Relaxed surfaces of SrLaEuNbO6 (P-1)

Miller indices refer to the conventional cell with roughly a = 5.9 Å, b = 6.1 Å, c = 8.5 Å, alpha = 90.2°, beta = 90.7°, gamma = 90.0°. A slab's termination, or an adsorbate's site, needn't be the most stable one. Unless it was free, the lattice is the bulk crystal's, which may come from another functional.

A (-112) slab (8 Eu, 8 La, 8 Nb, 48 O and 8 Sr atoms), relaxed in r2SCAN:
80
Lattice="8.4305 0 0 -0.3604 11.878 0 0 0 27.4362" pbc="T T F"
O -0.021 2.293 8.311
O -0.164 8.292 8.325
O 3.897 4.379 8.373
O 4.13 10.415 8.419
O 5.782 6.411 8.655
La -0.009 0.282 9.037
La 8.127 6.253 9.039
Eu 5.998 8.889 9.039
Sr 1.994 9.026 9.135
Sr 6.103 3.034 9.271
Eu 1.803 3.354 9.397
Nb 4.101 5.864 9.446
O 6.091 0.594 9.495
O 1.874 11.498 9.546
O 2.075 5.988 9.611
Nb 3.862 11.852 9.587
O 3.75 1.895 9.913
O 4.03 7.845 10.075
O 7.973 4.149 10.551
O 7.364 10.063 10.728
O 4.665 4.979 10.994
O 0.259 1.335 11.183
O 7.841 7.201 11.181
O 4.041 11.146 11.309
O 1.539 9.111 11.597
O 1.773 3.61 12.011
Sr 6.645 0.019 12.117
Eu 1.651 11.687 12.105
O 6.344 2.527 12.217
La 3.988 2.865 12.157
Nb 8.278 3.073 12.172
Sr 1.532 6.079 12.217
La 3.866 8.847 12.223
Nb 8.039 8.931 12.179
Eu 6.047 6.111 12.605
O 6.176 8.648 12.884
O 7.887 4.699 13.327
O -0.138 10.609 13.281
O 3.632 6.879 13.498
O 3.416 1.161 13.678
O 0.354 7.78 13.762
O 0.137 2.061 13.942
O 4.313 4.241 14.113
O 3.547 10.209 14.159
O 6.024 0.293 14.556
Eu 6.153 2.829 14.835
La 8.335 0.094 15.217
Sr 2.237 2.862 15.222
O 5.857 6.413 15.223
Nb 4.161 0.01 15.261
Nb 3.923 5.867 15.268
La 8.213 6.075 15.282
Sr 5.555 8.921 15.322
Eu 1.758 9.132 15.334
O 1.997 5.33 15.43
O 1.871 11.708 15.843
O 7.799 9.673 16.131
O 4.359 1.739 16.259
O 3.511 7.606 16.256
O 7.535 3.961 16.446
O 4.476 10.755 16.712
O 4.228 4.792 16.889
O 8.17 1.095 17.366
O 0.02 7.045 17.526
O 1.695 2.953 17.828
O 6.11 8.347 17.944
Nb 7.978 8.966 17.853
O 1.535 9.321 17.893
Nb 8.099 3.076 17.994
Eu 1.967 5.586 18.042
Sr 6.097 5.906 18.168
Sr 1.416 11.793 18.305
Eu 6.202 0.051 18.401
La 4.074 2.687 18.4
La 3.778 8.658 18.402
O 6.418 2.529 18.786
O 7.71 10.403 19.021
O 3.934 0.649 19.115
O -0.127 4.561 19.067
O 3.79 6.647 19.129

A (11-2) slab (8 Eu, 8 La, 8 Nb, 48 O and 8 Sr atoms), relaxed in r2SCAN:
80
Lattice="8.4326 0 0 0.3231 11.8512 0 0 0 27.5516" pbc="T T F"
O 4.712 10.373 8.341
O 8.325 2.397 8.387
O 4.138 4.537 8.442
O 0.302 8.199 8.381
O 2.454 0.501 8.724
Sr 2.258 2.981 9.028
La 0.105 0.347 9.082
La 0.177 6.19 9.121
Eu 6.269 3.152 9.268
Eu 2.436 8.929 9.395
Sr 6.775 9.275 9.376
Nb 4.482 11.797 9.467
O 2.472 6.511 9.627
O 6.195 0.044 9.722
O 6.358 5.577 9.657
Nb 4.369 5.927 9.66
O 4.803 7.844 9.942
O 4.26 1.937 10.08
O 0.642 10.076 10.629
O 0.873 4.158 10.793
O 3.932 10.861 10.986
O 0.414 1.282 11.199
O 8.371 7.253 11.258
O 4.17 5.215 11.388
O 6.716 3.162 11.678
O 6.816 9.531 12.022
Nb 0.236 2.994 12.239
Sr 6.575 5.764 12.247
Eu 1.939 5.958 12.176
La 4.599 8.803 12.204
Nb 0.29 8.988 12.24
Eu 6.777 0.138 12.251
La 4.38 2.895 12.258
O 2.24 8.45 12.295
Sr 2.193 0.136 12.61
O 2.091 2.706 12.946
O 8.416 4.643 13.371
O 0.65 10.602 13.403
O 4.71 0.938 13.543
O 7.958 1.774 13.776
O 5.138 7.145 13.78
O 8.387 7.98 14.013
O 4.68 4.276 14.185
O 4.336 10.168 14.154
O 2.573 6.213 14.61
Sr 2.47 8.783 14.947
O 2.424 0.469 15.261
Sr 6.52 3.154 15.31
Nb 4.428 5.925 15.317
La 0.284 6.023 15.298
Eu 6.319 8.781 15.306
Nb 4.696 11.781 15.316
La 0.064 0.116 15.352
Eu 2.724 2.961 15.38
O 6.604 11.239 15.534
O 6.38 5.756 15.879
O 0.493 3.703 16.168
O 4.725 1.666 16.299
O 4.25 7.636 16.357
O 1.054 9.909 16.57
O 3.79 4.761 16.763
O 4.344 10.694 16.927
O 0.404 6.981 17.476
O 8.293 1.074 17.615
O 6.901 8.875 17.834
O 2.192 2.407 17.929
Nb 0.294 2.991 17.896
O 6.738 3.341 17.899
Nb 0.505 8.973 18.089
Sr 6.644 11.495 18.182
Eu 2.55 11.841 18.162
Eu 6.827 5.766 18.289
La 4.487 2.728 18.436
Sr 2.405 5.938 18.529
La 4.558 8.571 18.474
O 2.209 8.418 18.832
O 0.525 4.381 19.115
O 4.361 0.719 19.176
O 4.771 6.522 19.169
O 8.708 10.397 19.215

A (001) slab (4 Eu, 4 La, 4 Nb, 24 O and 4 Sr atoms), relaxed in r2SCAN with the first 18 atoms held:
40
Lattice="5.8561 0 0 -0.0015 6.0661 0 0 0 31.1032" pbc="T T F"
O 1.241 1.912 12.156
Nb 2.863 3.007 12.567
La 5.79 6.04 12.567
O 4.485 4.102 12.979
O 3.873 1.334 13.109
O 2.244 3.294 14.458
Sr 5.697 2.697 14.641
Eu 2.954 5.716 14.676
O 0.584 0.22 14.884
O 4.723 4.385 16.219
O 4.159 1.071 16.302
La 2.831 2.994 16.767
Nb 5.758 6.027 16.767
O 1.503 4.917 17.232
O 0.938 1.604 17.315
O 5.077 5.768 18.65
Eu 2.707 0.272 18.858
Sr 5.82 3.292 18.893
O 4.841 4.511 7.797
O 4.219 1.174 8.263
La 2.931 3.156 8.265
Nb 5.632 6.028 8.616
O 1.102 1.472 8.825
O 1.462 4.828 8.955
Eu 2.701 0.347 10.387
Sr 0.06 3.222 10.416
O 5.037 5.689 10.362
O 3.395 2.807 10.586
O 1.842 4.687 12.069
O 3.402 2.702 19.076
O 1.173 1.978 20.639
O 1.933 4.774 20.586
Nb 2.874 2.969 21.027
La 5.691 6.006 20.971
O 4.587 3.955 21.333
O 3.795 1.271 21.518
Sr 0.046 2.618 22.924
O 2.345 3.295 22.886
Eu 2.667 5.657 22.884
O 0.521 0.242 23.148

A (100) slab (4 Eu, 4 La, 4 Nb, 24 O and 4 Sr atoms), relaxed in r2SCAN with the first 16 atoms held:
40
Lattice="6.0661 0 0 -0.0259 8.3993 0 0 0 27.0501" pbc="T T F"
O 5.793 6.043 11.405
Sr 2.721 2.029 11.994
Nb 6.052 4.155 12.072
Sr 3.316 6.281 12.149
La 6.039 8.354 12.072
O 0.244 2.267 12.738
O 1.628 4.695 13.111
O 1.91 7.933 13.374
O 4.941 4.608 13.676
O 4.678 7.798 13.986
O 3.318 1.828 14.395
Eu 0.296 6.224 14.892
La 3.018 4.132 15
Nb 3.005 8.332 15
Eu 5.74 2.041 15.108
O 2.718 6.437 15.604
O 5.402 4.255 8.247
O 2.758 1.745 8.511
O 4.937 8.321 8.469
Eu 0.333 2.074 8.914
La 3.389 4.097 8.973
O 2.733 6.526 9.008
Eu 0.273 6.336 9.082
Nb 3.25 0.007 9.23
O 1.341 0.206 10.173
O 1.231 3.699 10.554
O 3.924 0.152 10.984
O 4.369 3.663 11.043
O 1.327 0.44 16.01
O 0.85 3.937 16.045
O 4.256 0.329 16.54
O 4.341 3.904 16.904
Nb 0.181 4.09 17.804
O 5.778 5.972 18.036
Sr 3.27 6.186 17.99
La 0.293 8.395 18.091
Sr 3.291 2.032 18.177
O 5.785 2.35 18.528
O 1.874 4.17 18.591
O 2.273 8.262 18.86

A (110) slab (6 Eu, 6 La, 6 Nb, 36 O and 6 Sr atoms, net moment 0.4 μB), relaxed in r2SCAN with the first 20 atoms held:
60
Lattice="8.3994 0 0 -0.0262 8.4326 0 0 0 27.0935" pbc="T T F"
Sr 1.976 6.118 12.033
O 0.319 4.259 12.124
O 4.645 7.674 12.083
Eu 2.023 2.04 12.157
Eu 6.204 1.433 12.443
O 3.556 4.232 12.516
O 7.882 7.647 12.475
Sr 6.225 5.788 12.567
O 5.98 3.49 13.751
O 0.443 1.461 13.975
O 3.635 1.859 14.022
O 1.773 7.356 14.175
Nb 4.091 3.771 14.406
La 8.291 3.771 14.406
La 4.078 7.987 14.406
Nb 8.278 7.987 14.406
O 6.41 0.185 14.637
O 4.548 5.682 14.79
O 7.739 6.08 14.837
O 2.202 4.051 15.061
Sr 1.812 1.979 7.921
O 0.495 0.036 7.981
O 4.859 3.758 8.017
Eu 2.054 6.747 8.003
Eu 6.456 5.478 8.206
O 7.977 3.473 8.282
O 3.532 0.237 8.351
Sr 6.153 1.737 8.357
O 5.928 7.786 9.43
O 0.461 5.783 9.659
O 3.514 6.27 9.848
O 1.823 3.228 9.98
La 4.11 3.964 10.138
La 8.214 8.094 10.144
Nb 8.337 3.873 10.166
Nb 4.086 8.161 10.154
O 6.461 4.594 10.411
O 4.634 1.624 10.581
O 7.744 1.994 10.631
O 2.204 0.017 10.847
Sr 2.003 1.831 16.252
O 4.536 3.285 16.348
Eu 1.985 5.952 16.489
O 0.231 8.327 16.457
O 8.014 3.031 16.591
O 3.369 8.24 16.655
Sr 6.191 1.433 16.812
Eu 6.174 5.729 16.804
O 3.998 5.936 17.999
O 1.855 3.618 18.108
O 0.074 5.648 18.079
O 6.016 7.717 18.221
Nb 8.303 3.6 18.338
Nb 3.966 7.912 18.404
O 6.426 4.025 18.622
O 4.379 1.348 18.675
La 4.1 3.66 18.696
La 0.019 7.922 18.745
O 8.223 1.884 19.113
O 2.37 7.785 19.355

A (110) slab (6 Eu, 6 La, 6 Nb, 36 O and 6 Sr atoms, net moment 0.5 μB), relaxed in r2SCAN with the first 20 atoms held:
60
Lattice="8.3994 0 0 -0.0262 8.4326 0 0 0 27.0935" pbc="T T F"
Sr 1.976 6.118 12.033
O 0.319 4.259 12.124
O 4.645 7.674 12.083
Eu 2.023 2.04 12.157
Eu 6.204 1.433 12.443
O 3.556 4.232 12.516
O 7.882 7.647 12.475
Sr 6.225 5.788 12.567
O 5.98 3.49 13.751
O 0.443 1.461 13.975
O 3.635 1.859 14.022
O 1.773 7.356 14.175
Nb 4.091 3.771 14.406
La 8.291 3.771 14.406
La 4.078 7.987 14.406
Nb 8.278 7.987 14.406
O 6.41 0.185 14.637
O 4.548 5.682 14.79
O 7.739 6.08 14.837
O 2.202 4.051 15.061
Sr 1.8 1.996 7.902
O 0.484 0.052 7.984
O 4.877 3.753 8.023
Eu 2.049 6.756 7.994
Eu 6.463 5.473 8.198
Sr 6.156 1.727 8.347
O 7.971 3.468 8.289
O 3.523 0.248 8.357
O 5.926 7.786 9.431
O 0.454 5.783 9.653
O 3.511 6.273 9.842
O 1.82 3.228 9.98
La 4.109 3.964 10.131
La 8.215 8.096 10.144
Nb 8.334 3.872 10.168
Nb 4.082 8.163 10.152
O 6.46 4.598 10.411
O 4.632 1.625 10.588
O 7.746 1.995 10.643
O 2.203 0.015 10.859
Sr 1.982 1.825 16.293
O 4.563 3.31 16.369
Eu 1.956 5.989 16.439
O 0.231 8.332 16.442
O 7.867 3.187 16.601
O 3.332 8.23 16.642
Sr 6.22 1.395 16.832
Eu 6.155 5.655 16.788
O 0.08 5.647 18.01
O 3.945 5.916 17.971
O 1.793 3.529 18.248
O 5.986 7.666 18.201
Nb 8.238 3.611 18.369
Nb 3.949 7.893 18.386
O 4.37 1.333 18.639
La 4.093 3.657 18.699
La -0.01 7.869 18.741
O 6.431 4.118 18.841
O 8.055 1.801 18.926
O 2.357 7.785 19.35
